Relaxed structures: P-3m1 MgBr2(0001) on R-3m NaYS2(10-14)

12 cells of MgBr2(0001) on 5 of NaYS2(10-14), with [11-20] along [20-2-1]; the film is strained by +4.5% and −0.4% in the plane and −1.1% along its normal. The learned potential PET-MAD placed the film on the substrate, for up to three pairs of terminations. DFT then relaxed up to 6 Å on each side of the interface, with the rest of the substrate held and the rest of the film rigid, and the same atoms of each slab alone.

The interface (72 Br, 36 Mg, 35 Na, 70 S and 35 Y atoms), relaxed in r2SCAN+rVV10:
248
Lattice="0 7.9919 0 -19.7935 0 0 0 0 50.4" pbc="T T F"
S -17.811 6.346 7.343
S -13.853 6.346 7.343
S -9.894 6.346 7.343
S -5.935 6.346 7.343
S -1.977 6.346 7.343
S -17.814 2.053 7.542
S -13.855 2.053 7.542
S -9.897 2.053 7.542
S -5.938 2.053 7.542
S -1.979 2.053 7.542
Na -19.79 4.247 7.464
Na -15.832 4.247 7.464
Na -11.873 4.247 7.464
Na -7.914 4.247 7.464
Na -3.955 4.247 7.464
Y -15.833 0.126 7.627
Y -11.875 0.126 7.627
Y -7.916 0.126 7.627
Y -3.957 0.126 7.627
Y 0.002 0.126 7.627
S -15.835 0.292 10.267
S -11.876 0.292 10.267
S -7.917 0.292 10.267
S -3.959 0.292 10.267
S 0 0.292 10.267
Y -17.814 2.21 10.272
Y -13.855 2.21 10.272
Y -9.897 2.21 10.272
Y -5.938 2.21 10.272
Y -1.979 2.21 10.272
Na -17.816 6.169 10.261
Na -13.857 6.169 10.261
Na -9.898 6.169 10.261
Na -5.94 6.169 10.261
Na -1.981 6.169 10.261
S -15.836 4.085 10.362
S -11.877 4.085 10.362
S -7.918 4.085 10.362
S -3.96 4.085 10.362
S -0.001 4.085 10.362
S -17.814 2.248 13.033
S -13.855 2.248 13.033
S -9.897 2.248 13.033
S -5.938 2.248 13.033
S -1.979 2.248 13.033
Na -15.835 0.148 13.104
Na -11.876 0.148 13.104
Na -7.917 0.148 13.104
Na -3.959 0.148 13.104
Na 0 0.148 13.104
Y -15.835 4.144 13.104
Y -11.876 4.144 13.104
Y -7.917 4.144 13.104
Y -3.959 4.144 13.104
Y 0 4.144 13.104
S -17.814 6.041 13.175
S -13.855 6.041 13.175
S -9.897 6.041 13.175
S -5.938 6.041 13.175
S -1.979 6.041 13.175
S -15.835 4.208 15.845
S -11.876 4.208 15.845
S -7.917 4.208 15.845
S -3.959 4.208 15.845
S 0 4.208 15.845
Na -17.814 2.109 15.916
Na -13.855 2.109 15.916
Na -9.897 2.109 15.916
Na -5.938 2.109 15.916
Na -1.979 2.109 15.916
Y -17.814 6.105 15.916
Y -13.855 6.105 15.916
Y -9.897 6.105 15.916
Y -5.938 6.105 15.916
Y -1.979 6.105 15.916
S -15.835 0.01 15.987
S -11.876 0.01 15.987
S -7.917 0.01 15.987
S -3.959 0.01 15.987
S 0 0.01 15.987
Y -15.835 0.074 18.728
Y -11.876 0.074 18.728
Y -7.917 0.074 18.728
Y -3.959 0.074 18.728
Y 0 0.074 18.728
Na -15.835 4.07 18.728
Na -11.876 4.07 18.728
Na -7.917 4.07 18.728
Na -3.959 4.07 18.728
Na 0 4.07 18.728
S -17.814 6.169 18.658
S -13.855 6.169 18.658
S -9.897 6.169 18.658
S -5.938 6.169 18.658
S -1.979 6.169 18.658
S -17.814 1.971 18.799
S -13.855 1.971 18.799
S -9.897 1.971 18.799
S -5.938 1.971 18.799
S -1.979 1.971 18.799
S -15.833 0.135 21.471
S -11.876 0.136 21.468
S -7.918 0.133 21.466
S -3.96 0.137 21.469
S -0.002 0.136 21.471
Y -17.814 2.005 21.559
Y -13.85 2.012 21.556
Y -9.898 2.011 21.556
Y -5.94 2.01 21.557
Y -1.985 2.013 21.556
S -19.79 3.926 21.568
S -15.838 3.927 21.568
S -11.873 3.922 21.574
S -7.918 3.928 21.566
S -3.965 3.922 21.574
Na -17.814 6.046 21.576
Na -13.846 6.039 21.561
Na -9.903 6.04 21.565
Na -5.936 6.042 21.569
Na -1.988 6.039 21.557
Y -15.828 4.087 24.203
Y -11.867 4.078 24.232
Y -7.921 4.088 24.204
Y -3.971 4.079 24.227
Y -0.004 4.087 24.202
S -17.813 2.155 24.298
S -13.852 2.163 24.293
S -9.89 2.153 24.292
S -5.95 2.151 24.293
S -1.984 2.166 24.292
Na -7.919 7.959 24.344
S -13.841 5.868 24.424
S -9.9 5.868 24.445
S -1.992 5.869 24.412
Na -15.833 7.957 24.361
Na -11.87 7.953 24.356
Na -3.968 7.953 24.36
Na 0 7.956 24.362
S -17.813 5.854 24.494
S -5.942 5.864 24.461
Br -8.057 1.579 27.653
Br -11.447 3.61 27.665
Br -4.673 3.604 27.701
Br -8.052 5.55 27.675
Br -11.434 7.601 27.697
Br -4.698 7.6 27.726
Br -14.764 1.58 27.856
Br -1.427 1.58 27.889
Br -17.996 3.595 27.928
Br -14.778 5.57 27.887
Br -1.416 5.574 27.922
Br -17.995 7.601 27.925
Mg -5.856 1.577 29.149
Mg -9.17 3.587 29.131
Mg -5.85 5.593 29.147
Mg -9.186 7.585 29.122
Mg -12.511 1.581 29.206
Mg -12.51 5.598 29.21
Mg -2.539 3.588 29.33
Mg -2.554 7.588 29.322
Mg -19.066 1.585 29.406
Mg -15.792 3.587 29.395
Mg -19.061 5.595 29.417
Mg -15.801 7.587 29.38
Br -10.257 1.608 30.604
Br -6.96 3.574 30.601
Br -10.259 5.585 30.608
Br -6.989 7.577 30.608
Br -3.722 1.601 30.73
Br -13.513 3.579 30.739
Br -3.725 5.59 30.733
Br -13.528 7.583 30.746
Br -16.855 1.597 30.874
Br -0.386 3.577 30.869
Br -16.865 5.593 30.881
Br -0.397 7.588 30.869
Br -14.604 1.593 33.998
Br -8.006 1.593 33.998
Br -1.408 1.593 33.998
Br -17.903 3.591 33.998
Br -11.305 3.591 33.998
Br -4.707 3.591 33.998
Br -14.604 5.589 33.998
Br -8.006 5.589 33.998
Br -1.408 5.589 33.998
Br -17.903 7.587 33.998
Br -11.305 7.587 33.998
Br -4.707 7.587 33.998
Mg -19.001 1.593 35.469
Mg -12.403 1.593 35.469
Mg -5.806 1.593 35.469
Mg -15.703 3.591 35.469
Mg -9.105 3.591 35.469
Mg -2.507 3.591 35.469
Mg -19.001 5.589 35.469
Mg -12.403 5.589 35.469
Mg -5.806 5.589 35.469
Mg -15.703 7.587 35.469
Mg -9.105 7.587 35.469
Mg -2.507 7.587 35.469
Br -16.802 1.593 36.94
Br -10.204 1.593 36.94
Br -3.606 1.593 36.94
Br -13.503 3.591 36.94
Br -6.905 3.591 36.94
Br -0.307 3.591 36.94
Br -16.802 5.589 36.94
Br -10.204 5.589 36.94
Br -3.606 5.589 36.94
Br -13.503 7.587 36.94
Br -6.905 7.587 36.94
Br -0.307 7.587 36.94
Br -14.566 1.591 40.156
Br -7.968 1.591 40.156
Br -1.37 1.591 40.156
Br -17.865 3.589 40.156
Br -11.267 3.589 40.156
Br -4.669 3.589 40.156
Br -14.566 5.587 40.156
Br -7.968 5.587 40.156
Br -1.37 5.587 40.156
Br -17.865 7.585 40.156
Br -11.267 7.585 40.156
Br -4.669 7.585 40.156
Mg -18.962 1.592 41.624
Mg -12.364 1.592 41.624
Mg -5.766 1.592 41.624
Mg -15.663 3.59 41.624
Mg -9.065 3.59 41.624
Mg -2.467 3.59 41.624
Mg -18.962 5.588 41.624
Mg -12.364 5.588 41.624
Mg -5.766 5.588 41.624
Mg -15.663 7.586 41.624
Mg -9.065 7.586 41.624
Mg -2.467 7.586 41.624
Br -16.756 1.59 43.099
Br -10.159 1.59 43.099
Br -3.561 1.59 43.099
Br -13.458 3.588 43.099
Br -6.86 3.588 43.099
Br -0.262 3.588 43.099
Br -16.756 5.586 43.099
Br -10.159 5.586 43.099
Br -3.561 5.586 43.099
Br -13.458 7.584 43.099
Br -6.86 7.584 43.099
Br -0.262 7.584 43.099

The strained slab of P-3m1 MgBr2(0001) alone (72 Br and 36 Mg atoms), relaxed in r2SCAN+rVV10:
108
Lattice="0 7.9919 0 -19.7935 0 0 0 0 28.8" pbc="T T F"
Br -14.678 1.6 6.764
Br -8.08 1.6 6.765
Br -1.482 1.601 6.763
Br -17.977 3.598 6.765
Br -11.378 3.597 6.765
Br -4.78 3.598 6.766
Br -14.678 5.596 6.766
Br -8.079 5.597 6.766
Br -1.482 5.597 6.764
Br -17.977 7.595 6.765
Br -11.38 7.595 6.765
Br -4.781 7.595 6.764
Mg -19.074 1.605 8.244
Mg -12.476 1.604 8.244
Mg -5.878 1.604 8.244
Mg -15.774 3.601 8.244
Mg -9.176 3.603 8.244
Mg -2.577 3.603 8.244
Mg -19.073 5.6 8.244
Mg -12.475 5.599 8.244
Mg -5.877 5.601 8.244
Mg -15.774 7.598 8.244
Mg -9.177 7.598 8.244
Mg -2.578 7.599 8.243
Br -16.868 1.601 9.713
Br -10.27 1.601 9.713
Br -3.672 1.602 9.712
Br -13.569 3.599 9.714
Br -6.971 3.6 9.712
Br -0.372 3.6 9.715
Br -16.868 5.596 9.713
Br -10.27 5.596 9.713
Br -3.671 5.597 9.713
Br -13.569 7.593 9.713
Br -6.972 7.595 9.712
Br -0.373 7.594 9.713
Br -14.614 1.6 12.936
Br -8.016 1.6 12.936
Br -1.418 1.6 12.936
Br -17.913 3.598 12.936
Br -11.315 3.598 12.936
Br -4.717 3.598 12.936
Br -14.614 5.596 12.936
Br -8.016 5.596 12.936
Br -1.418 5.596 12.936
Br -17.913 7.594 12.936
Br -11.315 7.594 12.936
Br -4.717 7.594 12.936
Mg -19.012 1.601 14.407
Mg -12.414 1.601 14.407
Mg -5.816 1.601 14.407
Mg -15.713 3.599 14.407
Mg -9.115 3.599 14.407
Mg -2.517 3.599 14.407
Mg -19.012 5.597 14.407
Mg -12.414 5.597 14.407
Mg -5.816 5.597 14.407
Mg -15.713 7.595 14.407
Mg -9.115 7.595 14.407
Mg -2.517 7.595 14.407
Br -16.812 1.601 15.878
Br -10.214 1.601 15.878
Br -3.617 1.601 15.878
Br -13.513 3.599 15.878
Br -6.915 3.599 15.878
Br -0.318 3.599 15.878
Br -16.812 5.596 15.878
Br -10.214 5.596 15.878
Br -3.617 5.596 15.878
Br -13.513 7.595 15.878
Br -6.915 7.595 15.878
Br -0.318 7.595 15.878
Br -14.576 1.598 19.094
Br -7.978 1.598 19.094
Br -1.38 1.598 19.094
Br -17.875 3.596 19.094
Br -11.277 3.596 19.094
Br -4.679 3.596 19.094
Br -14.576 5.594 19.094
Br -7.978 5.594 19.094
Br -1.38 5.594 19.094
Br -17.875 7.592 19.094
Br -11.277 7.592 19.094
Br -4.679 7.592 19.094
Mg -18.972 1.599 20.562
Mg -12.374 1.599 20.562
Mg -5.776 1.599 20.562
Mg -15.673 3.597 20.562
Mg -9.075 3.597 20.562
Mg -2.477 3.597 20.562
Mg -18.972 5.595 20.562
Mg -12.374 5.595 20.562
Mg -5.776 5.595 20.562
Mg -15.673 7.593 20.562
Mg -9.075 7.593 20.562
Mg -2.477 7.593 20.562
Br -16.767 1.597 22.037
Br -10.169 1.597 22.037
Br -3.571 1.597 22.037
Br -13.468 3.595 22.037
Br -6.87 3.595 22.037
Br -0.272 3.595 22.037
Br -16.767 5.593 22.037
Br -10.169 5.593 22.037
Br -3.571 5.593 22.037
Br -13.468 7.591 22.037
Br -6.87 7.591 22.037
Br -0.272 7.591 22.037
